Relaxed point defects in Al3PS5Cu2Mg (P-4)

Each is one defect in a periodic cell, named by the atoms that it adds and removes. Nearby atoms may have rearranged, and its site needn't be the most stable one. Unless it was free, the lattice is the bulk crystal's, which may come from another functional.

One Cu vacancy (Al48Cu31Mg16P16S80, charge -1), relaxed in r2SCAN:
191
Lattice="15.2015 0 0 0 15.2015 0 0 0 16.1218" pbc="T T T"
Al 5.661 1.945 0.027
Al 13.285 1.946 0.036
Al 1.928 5.655 0.033
Al 9.534 5.653 0.022
Al 5.671 9.546 0.021
Al 13.269 9.545 0.019
Al 1.927 13.256 0.031
Al 9.534 13.261 0.021
S 3.791 1.908 1.319
S 11.394 1.908 1.308
S 3.813 5.694 1.306
S 11.411 5.694 1.308
S 3.792 9.508 1.304
S 11.391 9.508 1.309
S 3.813 13.295 1.304
S 11.411 13.296 1.307
P 0.033 1.907 1.391
P 7.626 1.91 1.371
P 7.575 5.691 1.373
P 15.168 5.678 1.377
P 0.021 9.511 1.373
P 7.63 9.51 1.372
P 7.575 13.294 1.372
P 15.166 13.306 1.372
Cu 11.417 0.002 2.616
Cu 3.766 3.806 2.646
Cu 11.418 3.799 2.627
Cu 3.794 7.6 2.612
Cu 11.405 7.6 2.615
Cu 3.793 11.403 2.621
Cu 11.404 11.403 2.625
Cu 3.766 15.196 2.631
Al 7.591 0.003 2.746
Al 0.007 7.595 2.735
Al 7.598 7.601 2.741
Al 0.036 3.8 2.795
Al 7.593 3.799 2.763
Al 0.007 11.41 2.752
Al 7.598 11.403 2.758
Al 0.035 15.198 2.778
S 5.688 0.031 3.986
S 13.294 0.027 3.986
S 1.911 3.816 4.017
S 5.687 3.777 3.992
S 9.518 3.819 3.98
S 13.293 3.78 3.992
S 1.909 7.593 3.984
S 5.688 7.62 3.985
S 9.511 7.58 3.984
S 13.296 7.622 3.983
S 1.912 11.404 3.991
S 5.685 11.389 3.99
S 9.512 11.419 3.99
S 13.294 11.386 3.988
S 1.91 15.18 4.005
S 9.514 15.179 3.974
Al 1.895 5.681 5.232
Al 1.894 13.317 5.229
Al 5.689 1.905 5.3
Cu 9.476 1.895 5.288
Al 13.331 1.905 5.29
Cu 5.728 5.697 5.302
Al 9.498 5.694 5.261
Cu 13.342 5.697 5.301
Cu 1.864 9.496 5.303
Al 5.703 9.505 5.26
Cu 9.468 9.497 5.302
Al 13.307 9.505 5.261
Cu 5.727 13.318 5.302
Al 9.498 13.304 5.261
Cu 13.341 13.316 5.3
S 3.858 1.911 6.536
S 11.431 1.908 6.528
S 3.754 5.699 6.533
S 11.362 5.69 6.537
S 3.842 9.51 6.54
S 11.441 9.509 6.54
S 3.753 13.29 6.532
S 11.362 13.297 6.537
S 7.561 1.908 6.576
S 15.134 1.911 6.568
S 0.074 5.698 6.582
S 7.67 5.69 6.584
S 7.533 9.51 6.586
S 15.131 9.51 6.591
S 0.074 13.29 6.581
S 7.669 13.297 6.584
Mg 0 0.032 8.019
Mg 3.803 0.029 7.994
Mg 11.409 0.011 8.025
Mg 3.804 3.774 8.026
Mg 3.796 7.594 8.026
Mg 11.406 7.597 8.028
Mg 7.597 0.009 8.057
Mg 0 3.77 8.051
Mg 7.597 3.791 8.087
Mg 11.41 3.79 8.056
Mg 0.004 7.593 8.059
Mg 7.598 7.597 8.059
Mg 0.004 11.411 8.09
Mg 3.796 11.411 8.057
Mg 7.598 11.406 8.091
Mg 11.406 11.406 8.06
S 1.908 0.068 9.521
S 9.51 0.067 9.533
S 5.691 7.535 9.539
S 13.296 7.534 9.54
S 1.909 7.665 9.544
S 9.51 7.668 9.535
S 5.688 15.133 9.533
S 13.303 15.133 9.53
S 1.908 3.757 9.569
S 5.689 3.844 9.581
S 9.51 3.759 9.581
S 13.303 3.843 9.579
S 1.908 11.363 9.593
S 5.691 11.441 9.586
S 9.509 11.36 9.583
S 13.296 11.442 9.588
Al 1.903 1.894 10.841
Cu 5.704 1.867 10.816
Cu 13.31 1.867 10.816
Cu 1.896 5.719 10.817
Cu 9.498 5.731 10.82
Cu 5.703 9.468 10.823
Cu 13.31 9.469 10.823
Cu 1.896 13.347 10.818
Cu 9.497 13.336 10.82
Al 9.506 1.895 10.855
Al 5.696 5.702 10.857
Al 13.303 5.7 10.857
Al 1.903 9.496 10.861
Al 9.505 9.496 10.859
Al 5.696 13.31 10.856
Al 13.302 13.312 10.856
S 0.025 1.912 12.133
S 3.782 1.914 12.126
S 7.623 1.91 12.133
S 11.387 1.912 12.13
S 3.816 5.684 12.134
S 7.581 5.69 12.136
S 11.419 5.687 12.132
S 15.183 5.687 12.14
S 0.023 9.513 12.143
S 3.784 9.514 12.137
S 7.623 9.513 12.137
S 11.386 9.515 12.133
S 3.816 13.292 12.134
S 7.58 13.292 12.136
S 11.419 13.292 12.131
S 15.182 13.292 12.139
Al 0.005 0.005 13.382
Al 3.793 0.006 13.366
Al 7.599 0.002 13.382
Al 11.408 0.002 13.369
Al 0.002 7.599 13.383
Al 3.8 7.598 13.366
Al 7.602 7.601 13.38
Al 11.401 7.6 13.365
Cu 0.007 3.795 13.513
Cu 3.796 3.793 13.503
Cu 7.599 3.799 13.51
Cu 11.407 3.797 13.502
Cu 0.003 11.405 13.514
Cu 3.8 11.406 13.502
Cu 7.601 11.405 13.51
Cu 11.401 11.405 13.5
P 5.688 0.029 14.749
P 13.292 7.626 14.749
P 9.51 15.179 14.748
P 13.301 0.031 14.755
S 1.908 3.811 14.824
S 5.694 3.79 14.814
S 9.509 3.809 14.811
S 13.299 3.788 14.818
P 1.91 7.572 14.755
P 5.693 7.627 14.75
P 9.509 7.573 14.752
S 1.908 11.411 14.817
S 5.696 11.391 14.814
S 9.507 11.413 14.815
S 13.293 11.39 14.813
P 1.907 15.175 14.761
Al 1.944 1.933 16.117
Al 9.547 1.934 16.105
Al 5.656 5.667 16.103
Al 13.259 5.667 16.102
Al 1.941 9.533 16.103
Al 9.547 9.534 16.099
Al 5.656 13.271 16.101
Al 13.258 13.27 16.099
